Relaxed structures: CaMoO4

The amount of W in CaMoO4 was varied, by putting it in place of one Mo atom (site 1 of 2) in cells of 48 and 24 atoms. In each cell the atoms and the lattice relaxed.

CaMoO4 (C2/m), relaxed in HSE06:
{"group": "C2/m", "cell": {"a": 10.996, "b": 10.112, "c": 7.473, "beta": 103.01}, "sites": [["Ca", "4g", 0, 0.1887, 0], ["Ca", "4i", 0.2114, 0, 0.3682], ["Mo", "4h", 0, 0.2522, 0.5], ["Mo", "4i", 0.2296, 0.5, 0.0951], ["O", "4i", 0.1466, 0, 0.0315], ["O", "4i", 0.207, 0, 0.6702], ["O", "8j", 0.0447, 0.1573, 0.3239], ["O", "8j", 0.1259, 0.3499, 0.6011], ["O", "8j", 0.1409, 0.3584, 0.0379]]}

CaMoO4 (C2/m), relaxed in r2SCAN:
{"group": "C2/m", "cell": {"a": 10.995, "b": 10.061, "c": 7.465, "beta": 103.58}, "sites": [["Ca", "4g", 0, 0.1879, 0], ["Ca", "4i", 0.2116, 0, 0.3663], ["Mo", "4h", 0, 0.2501, 0.5], ["Mo", "4i", 0.2316, 0.5, 0.0971], ["O", "4i", 0.1453, 0, 0.0316], ["O", "4i", 0.2019, 0, 0.6658], ["O", "8j", 0.0445, 0.1552, 0.3218], ["O", "8j", 0.1273, 0.3491, 0.6036], ["O", "8j", 0.1418, 0.3567, 0.0397]]}

CaMoO4 (C2/m), relaxed in CAM-B3LYP+SOC:
{"group": "C2/m", "cell": {"a": 10.991, "b": 10.1, "c": 7.472, "beta": 103.26}, "sites": [["Ca", "4g", 0, 0.1877, 0], ["Ca", "4i", 0.2105, 0, 0.368], ["Mo", "4h", 0, 0.2529, 0.5], ["Mo", "4i", 0.229, 0.5, 0.0942], ["O", "4i", 0.1469, 0, 0.0317], ["O", "4i", 0.2074, 0, 0.6707], ["O", "8j", 0.0442, 0.1577, 0.3239], ["O", "8j", 0.1264, 0.3505, 0.6009], ["O", "8j", 0.1404, 0.3582, 0.0364]]}

W substituting for Mo (site 1 of 2) in CaMoO4 (C2/m), 12.5% W, relaxed in r2SCAN (second run):
{"group": "C2", "cell": {"a": 16.329, "b": 10.065, "c": 10.991, "beta": 117.25}, "sites": [["Ca", "4c", 0.0669, 0.75, 0.7788], ["Ca", "4c", 0.0671, 0.2493, 0.2789], ["Ca", "4c", 0.2497, 0.938, 0.7494], ["Ca", "4c", 0.2498, 0.5618, 0.7503], ["Mo", "2a", 0, 0.0007, 0], ["Mo", "2b", 0, 0.4992, 0.5], ["Mo", "2b", 0, 0.999, 0.5], ["Mo", "4c", 0.201, 0.2485, 0.933], ["Mo", "4c", 0.2013, 0.7517, 0.4329], ["O", "4c", 0.0509, 0.0977, 0.4229], ["O", "4c", 0.051, 0.9022, 0.923], ["O", "4c", 0.0528, 0.4, 0.4259], ["O", "4c", 0.0532, 0.6005, 0.926], ["O", "4c", 0.0826, 0.2561, 0.8812], ["O", "4c", 0.0829, 0.7471, 0.3808], ["O", "4c", 0.0889, 0.5936, 0.6344], ["O", "4c", 0.0892, 0.9036, 0.6324], ["O", "4c", 0.0894, 0.0961, 0.1324], ["O", "4c", 0.0895, 0.4058, 0.1356], ["O", "4c", 0.2263, 0.1008, 0.8741], ["O", "4c", 0.2279, 0.8989, 0.3751], ["O", "4c", 0.2318, 0.6125, 0.3681], ["O", "4c", 0.2328, 0.3869, 0.869], ["O", "4c", 0.2343, 0.7503, 0.8797], ["O", "4c", 0.2343, 0.2491, 0.3796], ["W", "2a", 0, 0.4999, 0]]}

W substituting for Mo (site 1 of 2) in CaMoO4 (C2/m), 25% W, relaxed in HSE06:
24
Lattice="5.4986 -5.0612 0.0564 5.4986 5.0612 0.0564 -1.7713 0 7.2678" pbc="T T T"
Ca 5.499 -3.155 0.056
Ca 5.499 3.148 0.056
O 1.56 -0.006 0.239
O 6.98 1.427 0.34
O 6.979 -1.436 0.378
Mo 7.855 0.001 0.782
O 5.422 -3.48 2.406
O 5.414 3.469 2.415
O 8.143 0.028 2.495
Ca 1.679 -0.006 2.693
O 3.398 -1.515 2.93
O 3.405 1.523 2.943
W 4.613 -2.518 3.69
Mo 4.613 2.51 3.69
O 5.821 1.523 4.438
O 5.828 -1.515 4.45
Ca 7.547 -0.006 4.688
O 1.083 0.028 4.886
O 3.804 -3.48 4.975
O 3.812 3.469 4.966
Mo 1.371 0.001 6.598
O 2.247 -1.436 7.003
O 2.246 1.427 7.041
O 7.666 -0.006 7.142

W substituting for Mo (site 1 of 2) in CaMoO4 (C2/m), 25% W, relaxed in PBEsol:
24
Lattice="5.479 -5.0243 0.0289 5.479 5.0243 0.0289 -1.8009 0 7.2279" pbc="T T T"
Ca 5.479 -3.138 0.029
Ca 5.479 3.137 0.029
O 1.531 -0.004 0.238
O 6.954 -1.442 0.349
O 6.957 1.441 0.302
Mo 7.844 0.006 0.745
O 5.395 -3.479 2.342
O 5.387 3.462 2.352
O 8.148 0.039 2.47
Ca 1.659 -0.009 2.657
O 3.36 -1.511 2.88
O 3.364 1.508 2.889
W 4.579 -2.526 3.643
Mo 4.579 2.507 3.643
O 5.797 -1.511 4.405
O 5.793 1.508 4.397
Ca 7.498 -0.009 4.628
O 1.009 0.039 4.815
O 3.762 -3.479 4.944
O 3.77 3.462 4.934
Mo 1.313 0.006 6.541
O 2.203 -1.442 6.937
O 7.627 -0.004 7.048
O 2.2 1.441 6.984

W substituting for Mo (site 1 of 2) in CaMoO4 (C2/m), 25% W, relaxed in r2SCAN:
24
Lattice="5.497 -5.0346 0.0304 5.497 5.0346 0.0304 -1.805 0 7.2491" pbc="T T T"
Ca 5.497 -3.145 0.03
Ca 5.497 3.141 0.03
O 1.543 -0.005 0.232
O 6.983 1.439 0.316
O 6.982 -1.446 0.359
Mo 7.868 0.003 0.756
O 5.41 -3.482 2.359
O 5.403 3.471 2.366
O 8.177 0.033 2.479
Ca 1.671 -0.007 2.662
O 3.377 -1.519 2.889
O 3.38 1.521 2.897
W 4.594 -2.528 3.655
Mo 4.594 2.516 3.655
O 5.812 -1.519 4.421
O 5.809 1.521 4.413
Ca 7.518 -0.007 4.648
O 1.012 0.033 4.831
O 3.786 3.471 4.944
O 3.779 -3.482 4.951
Mo 1.321 0.003 6.554
O 2.207 -1.446 6.951
O 2.206 1.439 6.994
O 7.646 -0.005 7.078

W substituting for Mo (site 1 of 2) in CaMoO4 (C2/m), 25% W, relaxed in CAM-B3LYP+SOC:
24
Lattice="5.4969 -5.0549 0.0449 5.4969 5.0549 0.0449 -1.7859 0 7.263" pbc="T T T"
Ca 5.497 -3.16 0.045
Ca 5.497 3.153 0.045
O 1.562 -0.005 0.237
O 6.973 1.427 0.315
O 6.973 -1.437 0.351
Mo 7.846 0.001 0.758
O 5.41 -3.471 2.392
O 5.402 3.461 2.401
O 8.132 0.026 2.47
Ca 1.663 -0.005 2.685
O 3.385 -1.507 2.921
O 3.393 1.515 2.934
W 4.604 -2.507 3.676
Mo 4.604 2.501 3.676
O 5.823 -1.507 4.431
O 5.815 1.515 4.419
Ca 7.545 -0.005 4.668
O 1.076 0.026 4.883
O 3.798 -3.471 4.96
O 3.806 3.461 4.952
Mo 1.362 0.001 6.595
O 2.235 -1.437 7.002
O 2.234 1.427 7.037
O 7.646 -0.005 7.116
